Relaxed surfaces of TaHf7C8 (Fm-3m)

Miller indices refer to the conventional cell with roughly a = 9.2 Å. A slab's termination, or an adsorbate's site, needn't be the most stable one. Unless it was free, the lattice is the bulk crystal's, which may come from another functional.

A (100) slab (24 C, 21 Hf and 3 Ta atoms), relaxed in r2SCAN with the first 16 atoms held:
48
Lattice="6.5254 0 0 0 6.5254 0 0 0 26.571" pbc="T T F"
C 3.263 0 12.15
Hf 1.631 1.631 12.15
Hf 4.894 1.631 12.15
C 0 3.263 12.15
C 3.263 3.263 12.114
Hf 1.631 4.894 12.15
Hf 4.894 4.894 12.15
C 0 0 12.185
Ta 0 0 14.457
Hf 3.263 0 14.457
C 1.606 1.606 14.457
C 4.919 1.606 14.457
Hf 0 3.263 14.457
Hf 3.263 3.263 14.457
C 1.606 4.919 14.457
C 4.919 4.919 14.457
C 0 0 7.544
C 3.263 0 7.529
C 0 3.263 7.529
Hf 1.632 1.632 7.616
Hf 4.894 1.632 7.616
C 3.263 3.263 7.597
Hf 1.632 4.894 7.616
Hf 4.894 4.894 7.616
C 1.657 1.657 9.826
C 4.869 1.657 9.826
C 1.657 4.869 9.826
C 4.869 4.869 9.826
Hf 0 0 9.876
Hf 3.263 0 9.866
Hf 0 3.263 9.866
Ta 3.263 3.263 9.873
Hf 1.622 1.622 16.733
Hf 4.903 1.622 16.733
Hf 1.622 4.903 16.733
Hf 4.903 4.903 16.733
C 0 0 16.768
C 3.263 0 16.787
C 0 3.263 16.787
C 3.263 3.263 16.817
Ta 3.263 3.263 18.888
Hf 0 0 18.991
Hf 3.263 0 19.003
Hf 0 3.263 19.003
C 1.665 1.665 19.08
C 4.861 1.665 19.08
C 1.665 4.861 19.08
C 4.861 4.861 19.08
